Relaxed structures: P4/nmm ThOS(001) on Fd-3m Si(110)

4 cells of ThOS(001) on 3 of Si(110), with [100] along [1-10]; the film is strained by +2.7% and −3.2% in the plane and +0.4% along its normal. The learned potential PET-MAD placed the film on the substrate, for up to three pairs of terminations. DFT then relaxed up to 6 Å on each side of the interface, with the rest of the substrate held and the rest of the film rigid, and the same atoms of each slab alone.

The interface (6 H, 32 O, 32 S, 72 Si and 32 Th atoms), relaxed in r2SCAN+rVV10:
174
Lattice="3.8403 0 0 0 16.293 0 0 0 64" pbc="T T F"
H 0.008 2.223 7.228
H 1.932 4.58 7.228
H 0.008 7.654 7.228
H 1.932 10.011 7.228
H 0.008 13.085 7.228
H 1.932 15.443 7.228
Si 1.927 0.02 8.444
Si 0.008 1.355 8.445
Si 1.927 5.451 8.444
Si 0.008 6.786 8.445
Si 1.927 10.882 8.444
Si 0.008 12.217 8.445
Si 0.006 2.723 10.344
Si 1.927 4.077 10.343
Si 0.006 8.154 10.344
Si 1.927 9.508 10.343
Si 0.006 13.585 10.344
Si 1.927 14.939 10.343
Si 1.922 0.004 12.258
Si 0.004 1.359 12.257
Si 1.922 5.435 12.258
Si 0.004 6.79 12.257
Si 1.922 10.866 12.258
Si 0.004 12.221 12.257
Si 0 2.716 14.171
Si 1.92 4.073 14.171
Si 0 8.146 14.171
Si 1.92 9.504 14.171
Si 0 13.578 14.171
Si 1.92 14.935 14.171
Si 1.92 0 16.091
Si 0 1.358 16.091
Si 1.92 5.431 16.091
Si 0 6.789 16.091
Si 1.92 10.862 16.091
Si 0 12.22 16.091
Si 0 2.716 18.011
Si 1.92 4.073 18.011
Si 0 8.146 18.011
Si 1.92 9.504 18.011
Si 0 13.578 18.011
Si 1.92 14.935 18.011
Si 1.92 0 19.932
Si 0 1.358 19.932
Si 1.92 5.431 19.932
Si 0 6.789 19.932
Si 1.92 10.862 19.932
Si 0 12.22 19.932
Si 0 2.716 21.852
Si 1.92 4.073 21.852
Si 0 8.146 21.852
Si 1.92 9.504 21.852
Si 0 13.578 21.852
Si 1.92 14.935 21.852
Si 1.92 0 23.772
Si 0 1.358 23.772
Si 1.92 5.431 23.772
Si 0 6.789 23.772
Si 1.92 10.862 23.772
Si 0 12.22 23.772
Si 3.839 2.759 25.619
Si 1.919 4.059 25.628
Si 0 8.192 25.693
Si 1.919 14.874 25.667
Si 1.92 9.566 25.77
Si 3.839 13.498 25.783
Si 1.918 0.103 27.418
Si 3.838 1.397 27.48
Si 1.919 5.352 27.549
Si 3.839 6.657 27.462
Si 1.92 10.804 27.837
Si 0 12.219 27.863
Si 3.838 2.834 29.314
Si 3.838 7.851 29.427
Si 3.838 14.115 29.367
Si 1.918 4.151 29.541
Si 1.918 15.457 29.502
Si 1.918 9.163 29.574
S 3.837 6.589 31.314
S 3.837 2.04 31.427
S 3.837 14.094 31.645
S 3.837 10.494 31.675
Th 1.916 4.265 32.631
Th 1.916 0.072 32.652
Th 1.916 8.442 32.687
Th 1.916 12.298 32.879
O 3.837 0.154 33.942
O 3.836 4.269 33.879
O 1.916 6.277 33.943
O 1.916 2.212 33.963
O 3.837 8.308 34.041
O 1.916 14.428 34.068
O 1.916 10.331 34.162
O 3.836 12.384 34.179
Th 3.836 2.199 35.38
Th 3.836 6.299 35.378
Th 3.836 10.322 35.504
Th 3.836 14.421 35.469
S 1.916 0.163 36.477
S 1.916 4.237 36.477
S 1.916 8.31 36.477
S 1.916 12.383 36.477
S 3.837 2.2 38.356
S 3.837 6.274 38.356
S 3.837 10.347 38.356
S 3.837 14.42 38.356
Th 1.916 0.164 39.447
Th 1.916 4.237 39.447
Th 1.916 8.311 39.447
Th 1.916 12.384 39.447
O 3.836 0.164 40.802
O 1.916 2.201 40.813
O 3.836 4.237 40.802
O 1.916 6.274 40.813
O 3.836 8.311 40.802
O 1.916 10.347 40.813
O 3.836 12.384 40.802
O 1.916 14.421 40.813
Th 3.836 2.2 42.169
Th 3.836 6.274 42.169
Th 3.836 10.347 42.169
Th 3.836 14.42 42.169
S 1.916 0.163 43.259
S 1.916 4.237 43.259
S 1.916 8.31 43.259
S 1.916 12.383 43.259
S 3.837 2.2 45.139
S 3.837 6.274 45.139
S 3.837 10.347 45.139
S 3.837 14.42 45.139
Th 1.916 0.164 46.229
Th 1.916 4.237 46.229
Th 1.916 8.311 46.229
Th 1.916 12.384 46.229
O 3.836 0.164 47.585
O 1.916 2.201 47.595
O 3.836 4.237 47.585
O 1.916 6.274 47.595
O 3.836 8.311 47.585
O 1.916 10.347 47.595
O 3.836 12.384 47.585
O 1.916 14.421 47.595
Th 3.836 2.2 48.951
Th 3.836 6.274 48.951
Th 3.836 10.347 48.951
Th 3.836 14.42 48.951
S 1.916 0.163 50.042
S 1.916 4.237 50.042
S 1.916 8.31 50.042
S 1.916 12.383 50.042
S 3.837 2.2 51.922
S 3.837 6.274 51.922
S 3.837 10.347 51.922
S 3.837 14.42 51.922
Th 1.917 0.166 53.006
Th 1.917 4.239 53.006
Th 1.917 8.312 53.006
Th 1.917 12.386 53.006
O 3.838 0.164 54.349
O 3.838 4.237 54.349
O 3.838 8.31 54.349
O 3.838 12.383 54.349
O 1.917 2.201 54.367
O 1.917 6.274 54.367
O 1.917 10.347 54.367
O 1.917 14.421 54.367
Th 3.834 2.197 55.697
Th 3.834 6.27 55.697
Th 3.834 10.343 55.697
Th 3.834 14.417 55.697
S 1.909 0.165 56.83
S 1.909 4.238 56.83
S 1.909 8.311 56.83
S 1.909 12.384 56.83

The strained slab of P4/nmm ThOS(001) alone (32 O, 32 S and 32 Th atoms), relaxed in r2SCAN+rVV10:
96
Lattice="3.8403 0 0 0 16.293 0 0 0 38.4" pbc="T T F"
S 3.833 2.186 6.527
S 3.833 6.26 6.526
S 3.833 10.332 6.527
S 3.833 14.406 6.527
Th 1.913 0.148 7.678
Th 1.913 4.222 7.678
Th 1.913 8.295 7.678
Th 1.913 12.368 7.678
O 3.834 0.149 9.02
O 3.834 4.222 9.02
O 3.834 8.295 9.02
O 3.834 12.369 9.02
O 1.913 2.187 9.058
O 1.913 6.26 9.058
O 1.913 10.333 9.058
O 1.913 14.406 9.058
Th 3.834 2.187 10.392
Th 3.833 6.26 10.391
Th 3.834 10.333 10.391
Th 3.834 14.406 10.391
S 1.913 0.149 11.478
S 1.913 4.223 11.478
S 1.913 8.296 11.478
S 1.913 12.369 11.478
S 3.834 2.186 13.358
S 3.834 6.26 13.358
S 3.834 10.333 13.358
S 3.834 14.406 13.358
Th 1.913 0.15 14.448
Th 1.913 4.224 14.448
Th 1.913 8.297 14.448
Th 1.913 12.37 14.448
O 3.833 0.15 15.804
O 1.913 2.187 15.814
O 3.833 4.223 15.804
O 1.913 6.26 15.814
O 3.833 8.297 15.804
O 1.913 10.334 15.814
O 3.833 12.37 15.804
O 1.913 14.407 15.814
Th 3.833 2.187 17.17
Th 3.833 6.26 17.17
Th 3.833 10.333 17.17
Th 3.833 14.406 17.17
S 1.913 0.149 18.261
S 1.913 4.223 18.261
S 1.913 8.296 18.261
S 1.913 12.369 18.261
S 3.834 2.186 20.141
S 3.834 6.26 20.141
S 3.834 10.333 20.141
S 3.834 14.406 20.141
Th 1.913 0.15 21.231
Th 1.913 4.224 21.231
Th 1.913 8.297 21.231
Th 1.913 12.37 21.231
O 3.833 0.15 22.586
O 1.913 2.187 22.597
O 3.833 4.223 22.586
O 1.913 6.26 22.597
O 3.833 8.297 22.586
O 1.913 10.334 22.597
O 3.833 12.37 22.586
O 1.913 14.407 22.597
Th 3.833 2.187 23.953
Th 3.833 6.26 23.953
Th 3.833 10.333 23.953
Th 3.833 14.406 23.953
S 1.913 0.149 25.043
S 1.913 4.223 25.043
S 1.913 8.296 25.043
S 1.913 12.369 25.043
S 3.834 2.186 26.923
S 3.834 6.26 26.923
S 3.834 10.333 26.923
S 3.834 14.406 26.923
Th 1.914 0.152 28.008
Th 1.914 4.225 28.008
Th 1.914 8.299 28.008
Th 1.914 12.372 28.008
O 3.835 0.15 29.351
O 1.914 2.187 29.369
O 3.835 4.223 29.351
O 1.914 6.26 29.369
O 3.835 8.296 29.351
O 1.914 10.334 29.369
O 3.835 12.37 29.351
O 1.914 14.407 29.369
Th 3.832 2.183 30.699
Th 3.832 6.256 30.699
Th 3.832 10.33 30.699
Th 3.832 14.403 30.699
S 1.907 0.151 31.832
S 1.907 4.224 31.832
S 1.907 8.297 31.832
S 1.907 12.371 31.832
